Relaxed structures: Fddd Ag2SeO4(001) on P-3m1 Ba3MgNb2O9(0001)

2 cells of Ag2SeO4(001) on 2 of Ba3MgNb2O9(0001), with [100] along [2-1-10]; the film is strained by −3.3% and −4.0% in the plane and +3.8% along its normal. The learned potential PET-MAD placed the film on the substrate, for up to three pairs of terminations. DFT then relaxed up to 6 Å on each side of the interface, with the rest of the substrate held and the rest of the film rigid, and the same atoms of each slab alone.

The interface (28 Ag, 18 Ba, 6 Mg, 12 Nb, 110 O and 14 Se atoms), relaxed in r2SCAN+rVV10:
188
Lattice="-2.8809 4.9899 0 -8.6427 -4.9899 0 0 0 60.48" pbc="T T F"
Mg -8.639 -4.986 7.923
O -8.653 -3.245 8.503
O -10.013 -0.865 8.506
O -4.381 4.116 8.514
Ba -5.623 -3.243 8.595
O -7.236 -0.857 8.704
O -4.289 -0.863 8.73
Ba -3.035 1.574 8.691
O -5.78 1.703 8.735
Nb -2.906 -1.678 9.62
Nb -8.599 -1.635 9.604
O -7.219 -2.531 10.901
O -4.341 -2.504 10.946
O -8.677 0 10.902
Ba -5.766 -0.003 10.889
O -2.85 0.026 10.934
O -4.285 2.508 10.936
O -1.478 2.475 10.898
Ba -11.519 0.001 11.093
Nb -5.748 -3.317 12.2
Nb -2.885 1.662 12.188
O -7.163 -4.136 13.247
O -5.762 -1.708 13.247
O -7.241 0.854 13.247
O -4.282 0.854 13.247
O -1.479 0.854 13.247
O -2.881 3.282 13.247
Ba -8.643 -1.663 13.297
Ba -2.881 -1.663 13.297
Mg -5.762 0 14.476
Mg 0 0 14.476
O -8.643 -3.282 15.705
Ba -5.762 -3.327 15.656
O -10.044 -0.854 15.705
O -7.241 -0.854 15.705
O -4.282 -0.854 15.705
O -1.479 -0.854 15.705
O -5.762 1.708 15.705
Ba -2.881 1.663 15.656
Nb -8.643 -1.663 16.745
Nb -2.881 -1.663 16.745
O -7.202 -2.495 18.012
O -4.321 -2.495 18.012
O -8.643 0 18.012
Ba -5.762 0 18.012
O -2.881 0 18.012
Ba 0 0 18.012
O -4.321 2.495 18.012
O -1.44 2.495 18.012
Nb -5.762 -3.327 19.28
Nb -2.881 1.663 19.28
O -7.163 -4.136 20.319
O -5.762 -1.708 20.319
O -7.241 0.854 20.319
O -4.282 0.854 20.319
O -1.479 0.854 20.319
O -2.881 3.282 20.319
Ba -8.643 -1.663 20.368
Ba -2.881 -1.663 20.368
Mg -5.762 0 21.548
Mg 0 0 21.548
Ba -5.762 -3.327 22.728
Ba -2.881 1.663 22.728
O -8.643 -3.282 22.777
O -10.044 -0.854 22.777
O -7.241 -0.854 22.777
O -4.282 -0.854 22.777
O -1.479 -0.854 22.777
O -5.762 1.708 22.777
Nb -8.649 -1.673 23.831
Nb -5.754 3.327 23.84
Ba -5.765 -0.007 24.992
O -10.067 -2.493 25.078
O -7.189 -2.48 25.09
O -8.604 -0.01 25.125
O -2.899 -0.026 25.088
O -7.168 2.507 25.113
O -4.349 2.481 25.07
Ba -11.514 0.005 25.15
Nb -5.787 -3.341 26.44
Nb -2.868 1.673 26.423
O -7.167 -4.117 27.328
O -1.493 0.866 27.343
O -2.889 3.286 27.3
Ba -8.753 -1.736 27.423
O -5.797 -1.686 27.427
Ba -2.745 -1.581 27.374
O -7.253 0.896 27.516
O -4.302 0.863 27.452
Mg -5.772 0.001 28.233
O -2.865 4.765 30.136
O -3.349 -1.358 30.191
O -8.951 -1.153 30.18
O -5.716 -0.059 30.25
Se -10.257 -0.686 31.09
Se -4.482 -0.686 31.186
Ag -1.511 0.96 31.213
Ag -7.472 -2.358 31.329
Ag -7.45 0.98 31.297
Ag -4.444 2.755 31.305
O -9.728 0.548 32.087
O -3.832 0.549 32.072
O -2.108 3.033 32.057
O -5.138 -1.845 32.167
O -6.962 0.6 33.628
O -1.199 0.612 33.633
O -4.862 3.015 33.646
O -7.76 -1.991 33.67
Ag -7.364 -4.079 34.571
Ag -4.448 -2.308 34.597
Se -7.352 -0.684 34.611
Se -1.588 -0.673 34.608
Ag -4.484 0.932 34.575
Ag -1.591 2.702 34.555
O -6.054 -0.947 35.592
O -8.646 -0.399 35.59
O -2.884 -0.399 35.59
O -3.173 4.042 35.592
O -7.493 -3.44 36.946
O -4.612 1.55 36.946
O -7.205 2.095 36.949
O -1.443 2.095 36.949
Se -8.789 -3.169 37.943
Ag -5.967 -1.568 37.949
Se -5.908 1.821 37.943
Ag -3.086 3.422 37.949
Ag -8.733 0.215 37.951
Ag -2.971 0.215 37.951
O -8.404 -1.883 38.924
O -6.29 0.53 38.918
O -0.528 0.53 38.918
O -5.523 3.107 38.924
O -5.524 -1.88 40.324
O -9.175 0.532 40.326
O -3.413 0.531 40.326
O -2.643 3.11 40.324
Ag -8.731 -4.774 41.295
Se -5.909 -3.168 41.302
Ag -8.85 -1.562 41.301
Ag -3.088 -1.562 41.301
Ag -5.85 0.216 41.295
Se -3.028 1.822 41.302
O -7.205 -2.894 42.298
O -7.495 1.548 42.3
O -1.733 1.548 42.3
O -4.325 2.096 42.298
O -8.933 -0.945 43.654
O -3.171 -0.945 43.654
O -5.765 -0.4 43.657
O -2.884 4.59 43.657
Ag -7.292 -2.28 44.659
Se -10.229 -0.674 44.651
Se -4.468 -0.674 44.651
Ag -7.408 0.927 44.656
Ag -1.646 0.927 44.656
Ag -4.411 2.71 44.659
O -4.849 -1.965 45.626
O -9.845 0.612 45.632
O -4.083 0.612 45.632
O -1.968 3.025 45.626
O -7.734 -1.964 47.034
O -6.964 0.615 47.031
O -1.202 0.615 47.031
O -4.853 3.026 47.034
Se -7.352 -0.673 47.992
Se -1.59 -0.673 47.992
Ag -7.425 -3.965 48.113
Ag -4.398 -2.366 48.102
Ag -4.544 1.025 48.113
Ag -1.517 2.624 48.102
O -8.675 -0.378 48.947
O -2.913 -0.378 48.947
O -6.03 -0.969 48.95
O -3.15 4.021 48.95
O -7.257 1.958 50.549
O -1.495 1.958 50.549
O -7.436 -3.322 50.563
O -4.555 1.668 50.563
Ag -5.943 -1.46 51.339
Ag -8.752 0.085 51.341
Ag -2.99 0.085 51.341
Ag -3.062 3.53 51.339
Se -8.793 -3.179 51.537
Se -5.912 1.811 51.537
O -8.623 -1.837 52.475
O -6.094 0.464 52.466
O -0.332 0.465 52.466
O -5.742 3.153 52.475

The strained slab of Fddd Ag2SeO4(001) alone (28 Ag, 56 O and 14 Se atoms), relaxed in r2SCAN+rVV10:
98
Lattice="-2.8809 4.9899 0 -8.6427 -4.9899 0 0 0 35.84" pbc="T T F"
O -8.989 -1.208 6.767
O -3.227 -1.208 6.767
O -5.727 -0.176 6.771
O -2.846 4.814 6.771
Se -10.236 -0.689 7.703
Se -4.474 -0.689 7.703
Ag -7.402 -2.296 7.902
Ag -7.307 0.925 7.902
Ag -1.545 0.925 7.902
Ag -4.521 2.693 7.902
O -5.025 -1.928 8.686
O -9.682 0.554 8.678
O -3.92 0.554 8.679
O -2.144 3.062 8.686
O -7.738 -1.986 10.276
O -6.961 0.608 10.274
O -1.199 0.608 10.274
O -4.857 3.004 10.276
Ag -7.349 -4.102 11.13
Ag -4.469 -2.266 11.133
Ag -4.468 0.888 11.13
Ag -1.588 2.724 11.133
Se -7.349 -0.688 11.232
Se -1.587 -0.688 11.232
O -6.054 -0.961 12.209
O -8.645 -0.413 12.208
O -2.883 -0.413 12.208
O -3.173 4.029 12.209
O -7.492 -3.454 13.564
O -4.611 1.536 13.564
O -7.205 2.081 13.567
O -1.443 2.081 13.567
Se -8.788 -3.182 14.561
Ag -5.967 -1.581 14.566
Ag -8.732 0.202 14.569
Ag -2.97 0.202 14.569
Se -5.907 1.808 14.561
Ag -3.086 3.409 14.566
O -8.403 -1.896 15.542
O -6.289 0.516 15.536
O -0.527 0.516 15.536
O -5.523 3.094 15.542
O -5.523 -1.894 16.941
O -9.174 0.518 16.944
O -3.412 0.518 16.944
O -2.642 3.096 16.941
Ag -8.73 -4.787 17.912
Se -5.908 -3.181 17.92
Ag -8.85 -1.576 17.918
Ag -3.088 -1.576 17.918
Ag -5.849 0.203 17.912
Se -3.027 1.808 17.92
O -7.205 -2.908 18.916
O -7.494 1.534 18.917
O -1.732 1.534 18.917
O -4.324 2.082 18.916
O -8.932 -0.959 20.272
O -3.17 -0.959 20.272
O -5.764 -0.414 20.274
O -2.883 4.576 20.274
Ag -7.292 -2.293 21.276
Se -10.229 -0.687 21.268
Se -4.467 -0.687 21.268
Ag -7.407 0.914 21.274
Ag -1.645 0.914 21.274
Ag -4.411 2.697 21.276
O -4.849 -1.979 22.244
O -9.844 0.599 22.25
O -4.082 0.599 22.25
O -1.968 3.011 22.244
O -6.963 0.601 23.649
O -1.202 0.601 23.649
O -7.733 -1.977 23.651
O -4.852 3.013 23.651
Se -7.351 -0.686 24.61
Se -1.589 -0.686 24.61
Ag -7.425 -3.978 24.731
Ag -4.397 -2.379 24.72
Ag -4.544 1.012 24.731
Ag -1.516 2.611 24.72
O -6.03 -0.982 25.568
O -8.675 -0.391 25.565
O -2.913 -0.391 25.565
O -3.149 4.008 25.568
O -7.436 -3.335 27.18
O -4.555 1.655 27.18
O -7.256 1.944 27.167
O -1.495 1.944 27.167
Ag -5.942 -1.473 27.957
Ag -8.752 0.072 27.959
Ag -2.99 0.072 27.959
Ag -3.061 3.517 27.957
Se -8.792 -3.192 28.154
Se -5.911 1.798 28.154
O -8.622 -1.851 29.093
O -6.093 0.451 29.084
O -0.331 0.451 29.084
O -5.741 3.139 29.093
